Relaxed structures: amorphous Co40Fe40Zr20

A learned potential made each cell by melting and quenching, and DFT then relaxed it at 0 K.

A cell of the glass, with its volume free (Co40Fe40Zr20), relaxed in r2SCAN:
100
Lattice="11.0723 0 0 0 11.0723 0 0 0 11.0723" pbc="T T T"
Zr 8.085 7.569 0.283
Co 6.986 10.185 0.297
Zr 5.001 8.695 0.507
Co 2.438 10.054 0.552
Fe 8.449 0.995 0.69
Zr 1.761 1.429 0.744
Co 7.51 5.033 0.748
Zr 0.079 8.477 0.867
Fe 4.286 0.249 1.044
Fe 10.656 0.062 1.31
Co 5.63 6.401 1.316
Fe 10.351 2.506 1.529
Co 7.135 2.724 1.532
Co 1.579 5.899 1.541
Zr 10.182 5.372 1.647
Fe 2.631 7.906 1.576
Fe 4.587 2.629 1.665
Fe 8.692 9.872 1.921
Fe 3.708 5.34 2.16
Co 1.597 3.544 2.266
Co 5.966 4.459 2.632
Zr 6.322 0.197 2.667
Co 6.785 8.504 2.745
Fe 1.574 10.251 2.663
Fe 7.593 6.237 2.868
Co 9.24 7.869 2.999
Fe 8.304 3.889 3.187
Co 0.64 1.308 3.255
Co 0.473 7.467 3.271
Fe 3.4 1.396 3.363
Zr 3.938 9.566 3.494
Co 10.549 9.819 3.505
Zr 9.065 1.181 3.631
Co 10.6 3.46 3.773
Co 3.744 3.859 3.923
Fe 1.248 5.202 3.851
Fe 2.694 7.112 3.89
Zr 5.236 6.582 4.197
Co 8.318 9.672 4.379
Zr 6.092 2.658 4.586
Co 1.729 2.936 4.656
Zr 9.758 5.904 4.688
Fe 1.176 8.992 4.906
Co 7.144 5.026 5.148
Co 7.738 7.503 5.109
Co 6.034 9.165 5.12
Zr 1.871 0.316 5.412
Co 4.676 0.149 5.547
Fe 7.124 0.245 5.613
Fe 8.844 3.396 5.63
Fe 10.758 1.942 5.734
Co 1.009 6.964 5.791
Co 10.099 10.63 5.802
Fe 3.751 2.342 5.936
Co 0.212 4.388 6.067
Zr 2.813 5.164 6.196
Fe 9.944 8.26 6.24
Zr 3.52 8.488 6.359
Fe 5.207 4.235 6.787
Fe 7.841 9.432 6.901
Fe 1.615 2.659 7.067
Co 8.764 5.599 7.066
Fe 8.774 1.171 7.193
Zr 6.254 6.812 7.293
Co 0.88 9.244 7.347
Co 7.342 3.697 7.422
Co 5.586 9.929 7.437
Fe 10.913 6.28 7.674
Fe 0.232 0.701 7.775
Zr 5.736 1.531 7.833
Fe 2.016 7.159 8.108
Zr 10.119 3.445 8.246
Co 9.732 10.098 8.187
Co 3.598 3.223 8.312
Zr 2.883 0.012 8.369
Fe 8.644 7.602 8.478
Co 1.407 4.627 8.612
Fe 3.956 5.743 8.671
Co 4.371 8.178 8.847
Fe 10.839 8.203 9.247
Co 6.733 8.838 9.248
Fe 7.643 11.042 9.158
Fe 1.486 2.233 9.35
Co 7.84 2.311 9.339
Fe 7.921 5.192 9.284
Co 5.044 10.545 9.715
Co 10.022 5.829 9.939
Fe 2.289 8.628 9.892
Co 0.604 10.489 9.87
Fe 10.197 1.284 10.049
Co 6.014 6.584 9.983
Zr 5.739 3.955 10.107
Fe 3.963 1.708 10.197
Fe 1.209 6.366 10.298
Fe 9.319 9.961 10.51
Co 0.316 3.806 10.835
Co 3.587 6.623 10.849
Fe 6.2 1.325 10.88
Fe 8.964 3.509 10.907
Zr 2.866 4.149 10.904

A cell of the glass, with its volume free (Co40Fe40Zr20), relaxed in r2SCAN:
100
Lattice="11.0816 0 0 0 11.0816 0 0 0 11.0816" pbc="T T T"
Fe 10.448 4.535 0.219
Fe 9.266 0.166 0.306
Fe 4.057 9.263 0.441
Fe 2.308 7.62 0.579
Co 4.942 2.709 0.744
Co 8.95 6.018 1.139
Co 0.085 6.826 1.09
Zr 2.255 4.801 1.232
Fe 0.394 11.001 1.18
Co 4.592 6.801 1.306
Zr 8.927 8.675 1.329
Fe 2.729 1.071 1.431
Co 5.297 0.519 1.574
Fe 9.047 2.43 1.571
Fe 0.437 2.448 1.714
Co 7.595 0.203 1.92
Fe 6.951 6.624 2.035
Fe 1.956 9.484 1.995
Fe 6.716 2.345 2.334
Zr 6.039 9.111 2.289
Zr 5.328 4.57 2.533
Fe 10.901 4.797 2.535
Co 9.901 0.417 2.721
Fe 3.6 8.071 2.953
Fe 10.888 9.364 3.078
Co 3.803 10.539 3.063
Zr 8.401 4.582 3.341
Co 9.658 7.08 3.342
Co 3.297 5.532 3.616
Zr 1.251 7.028 3.55
Zr 4.189 2.06 3.697
Zr 1.289 0.54 3.88
Fe 8.287 1.6 3.948
Co 10.34 2.66 3.852
Co 8.357 10.093 3.901
Fe 5.356 6.791 4.011
Co 6.21 0.182 4.243
Fe 7.577 7.781 4.165
Zr 1.548 3.76 4.35
Co 2.258 9.269 4.71
Fe 6.529 2.974 4.774
Fe 5.014 9.137 4.801
Co 10.691 5.457 4.934
Co 6.787 5.374 5.167
Co 10 0.299 5.27
Co 3.671 0.021 5.387
Co 3.486 7.273 5.373
Zr 10.329 8.546 5.587
Co 8.643 6.492 5.816
Zr 4.333 4.581 5.947
Fe 7.786 9.393 6.023
Co 0.389 1.936 6.083
Fe 2.711 2.166 6.241
Fe 1.763 5.716 6.217
Fe 5.127 1.769 6.34
Zr 9.358 3.741 6.291
Zr 7.765 1.041 6.582
Fe 5.67 10.372 6.739
Fe 1.563 7.925 6.811
Zr 6.062 7.404 6.856
Co 3.629 9.141 6.873
Co 6.708 3.921 6.967
Zr 1.246 10.694 7.129
Fe 10.498 6.231 7.338
Fe 0.901 3.921 7.438
Co 9.561 10.276 7.496
Co 3.806 0.37 7.779
Fe 3.514 6.752 7.766
Co 8.666 7.812 7.868
Fe 10.518 1.896 8.219
Co 7.919 5.508 8.233
Fe 10.941 8.507 8.425
Co 7.206 9.607 8.388
Fe 2.14 1.906 8.54
Co 8.028 2.751 8.641
Co 3.019 4.554 8.593
Co 5.484 5.526 8.582
Co 6.159 0.594 8.703
Zr 5.153 3.008 8.804
Fe 9.891 4.41 8.962
Fe 4.856 9.238 8.993
Fe 2.459 8.715 9.066
Fe 8.522 0.516 9.168
Zr 1.145 6.231 9.439
Co 10.92 10.918 9.564
Co 0.888 3.587 9.831
Fe 9.01 9.245 9.802
Fe 9.493 6.734 9.956
Co 3.918 6.926 10.048
Zr 4.18 0.587 10.32
Zr 6.641 7.403 10.338
Co 9.776 2.338 10.438
Co 1.092 1.456 10.629
Co 2.976 3.02 10.618
Co 1.983 10.286 10.615
Co 4.721 4.896 10.817
Fe 6.793 10.254 10.791
Fe 7.024 1.616 10.868
Zr 7.495 4.304 10.889
Fe 0.176 8.802 10.892

A cell of the glass, with its volume free (Co40Fe40Zr20), relaxed in r2SCAN:
100
Lattice="11.0796 0 0 0 11.0796 0 0 0 11.0796" pbc="T T T"
Co 9.915 4.962 0.383
Co 6.001 5.597 0.388
Zr 6.922 0.633 0.527
Fe 0.222 2.822 0.537
Co 0.588 7.353 0.57
Zr 2.669 9.03 0.718
Fe 0.97 0.485 0.779
Co 7.689 3.955 0.831
Co 8.325 9.299 1.143
Co 5.341 3.039 1.152
Fe 2.639 3.103 1.223
Co 10.804 9.538 1.354
Zr 3.76 0.673 1.56
Fe 9.662 1.094 1.63
Co 3.992 4.969 1.688
Co 9.629 7.344 1.687
Co 5.682 9.776 1.936
Co 4.865 7.271 1.958
Fe 2.577 6.682 2.136
Co 9.709 3.314 2.191
Fe 7.193 7.375 2.207
Co 8.426 5.335 2.478
Co 6.177 4.923 2.644
Zr 0.138 5.424 2.718
Fe 0.796 8.239 3.041
Fe 8.086 10.843 2.981
Fe 1.77 10.531 3.123
Zr 0.991 2.23 3.2
Zr 7.365 2.577 3.16
Co 4.204 2.718 3.195
Fe 10.645 10.823 3.338
Fe 5.608 0.441 3.556
Co 9.53 8.676 3.598
Fe 2.694 4.41 3.695
Zr 3.712 9.03 3.724
Zr 4.754 6.199 4.318
Co 1.938 6.559 4.35
Fe 8.652 6.584 4.334
Co 9.564 1.62 4.428
Co 9.577 4.183 4.435
Zr 6.858 8.957 4.435
Fe 3.293 0.817 4.52
Co 7.08 4.888 4.906
Fe 7.292 0.655 5.234
Co 10.906 6.802 5.329
Fe 9.306 10.365 5.283
Fe 0.71 4.536 5.396
Fe 0.437 9.08 5.436
Zr 5.185 2.796 5.528
Co 2.411 2.726 5.575
Zr 0.635 0.674 5.903
Fe 8.117 2.908 5.884
Fe 5.131 10.697 5.855
Co 2.846 9.985 5.955
Co 2.91 4.893 6.145
Fe 9.075 8.148 6.147
Fe 4.895 8.292 6.241
Fe 6.928 6.937 6.392
Co 10.571 2.987 6.642
Co 4.998 5.485 6.664
Zr 2.457 7.44 6.708
Fe 9.11 0.999 6.929
Co 7.591 9.855 6.919
Zr 9.209 5.407 6.989
Fe 6.731 4.166 7.377
Zr 3.276 0.784 7.717
Co 0.768 5.476 7.717
Fe 1.659 3.255 7.757
Fe 10.905 7.761 7.764
Co 1.391 9.799 7.836
Zr 6.346 0.989 7.92
Fe 9.883 9.924 7.865
Fe 4.224 3.44 8.123
Co 8.676 2.967 8.246
Fe 5.771 9.259 8.19
Fe 3.053 5.516 8.547
Fe 8.227 7.728 8.492
Zr 5.766 6.318 8.848
Fe 3.466 8.815 9.007
Zr 0.073 1.161 9.053
Co 8.495 0.865 9.205
Fe 10.617 3.901 9.198
Co 1.583 7.43 9.393
Co 10.32 6.285 9.536
Co 7.684 9.802 9.542
Co 8.306 4.963 9.551
Zr 6.464 3.245 9.851
Fe 0.656 9.61 10.004
Co 2.52 11.045 10.047
Fe 2.205 2.414 10.059
Fe 4.843 10.661 10.078
Co 4.405 1.82 10.211
Fe 9.752 8.386 10.298
Co 4.067 4.257 10.426
Co 9.134 2.533 10.712
Zr 1.487 5.038 10.767
Fe 3.672 6.641 10.777
Co 9.613 10.757 10.812
Zr 5.936 8.416 10.924
Fe 8.109 6.708 11.035

A cell of the glass, with its volume free (Co40Fe40Zr20), relaxed in r2SCAN:
100
Lattice="11.0736 0 0 0 11.0736 0 0 0 11.0736" pbc="T T T"
Co 7.697 3.337 0.244
Zr 5.878 8.6 0.327
Fe 3.062 9.627 0.315
Co 3.165 0.982 0.385
Zr 1.349 4.838 0.514
Co 10.333 7.745 0.677
Zr 9.977 2.65 0.78
Co 9.455 5.505 0.832
Co 1.128 0.009 0.999
Zr 6.647 5.523 1.019
Co 5.312 0.218 1.21
Co 3.611 3.479 1.307
Co 8.24 7.919 1.625
Co 1.282 8.85 1.82
Fe 5.921 2.844 2.019
Zr 3.65 6.362 2.037
Fe 7.784 1.45 2.113
Zr 9.771 10.43 2.123
Zr 1.371 2.319 2.332
Co 0.503 6.581 2.289
Fe 6.972 10.042 2.346
Co 8.269 3.84 2.577
Fe 3.647 1.247 2.729
Fe 10.614 4.387 2.79
Zr 4.055 9.465 2.804
Fe 6.262 7.577 3.02
Fe 8.862 6.263 3.07
Co 1.962 4.775 3.372
Fe 5.744 0.848 3.544
Co 10.634 8.369 3.552
Co 6.453 5.352 3.781
Co 2.078 7.723 3.837
Zr 4.31 3.753 3.85
Zr 1.461 10.684 3.94
Fe 9.83 1.876 3.955
Fe 8.278 8.666 4.023
Fe 7.951 0.157 4.312
Fe 4.08 6.582 4.597
Co 9.205 4.455 4.736
Fe 5.916 9.774 4.665
Zr 7.222 2.853 4.809
Co 2.442 2.037 4.863
Fe 0.624 3.371 4.88
Zr 0.148 6.111 5.019
Fe 9.969 10.274 5.008
Co 3.984 0.255 5.156
Fe 8.023 6.378 5.397
Co 6.007 7.607 5.364
Fe 3.495 8.988 5.464
Fe 0.892 8.766 5.664
Co 0.198 1.009 5.846
Fe 2.614 4.569 5.824
Co 9.665 7.949 6.037
Fe 6.163 0.683 6.118
Co 4.456 2.551 6.131
Co 2.511 6.859 6.308
Zr 5.425 5.144 6.528
Fe 8.729 0.801 6.616
Zr 7.657 9.431 6.643
Co 2.184 11.018 6.717
Zr 9.988 3.149 6.828
Co 7.905 4.489 7.218
Co 4.75 7.758 7.289
Co 10.679 9.943 7.26
Co 0.752 5.004 7.358
Fe 4.715 10.111 7.384
Fe 6.445 2.605 7.524
Fe 9.67 5.956 7.507
Zr 1.968 2.525 7.556
Co 0.445 7.444 7.661
Fe 2.301 8.918 7.651
Fe 7.367 6.823 7.758
Co 4.402 1.279 8.06
Co 6.638 0.327 8.449
Co 10.957 0.887 8.358
Co 4.318 3.744 8.418
Fe 9.351 8.224 8.632
Zr 2.694 5.867 8.723
Co 8.888 10.557 8.821
Co 6.69 8.987 9.015
Fe 2.626 0.11 9.141
Zr 8.473 2.106 9.188
Fe 6.571 4.514 9.173
Fe 0.144 3.78 9.313
Fe 5.612 6.709 9.331
Fe 3.967 8.711 9.311
Fe 8.965 4.769 9.637
Fe 10.877 6.406 9.735
Zr 0.511 9.44 9.903
Co 4.886 10.734 9.932
Fe 2.76 2.973 10.155
Fe 8.108 6.988 10.239
Co 0.89 1.658 10.33
Zr 5.482 2.219 10.438
Fe 4.417 4.759 10.605
Fe 10.069 0.277 10.687
Co 3.795 6.992 10.808
Co 8.652 9.286 10.817
Fe 7.35 0.089 10.916
Co 1.611 7.405 11.066
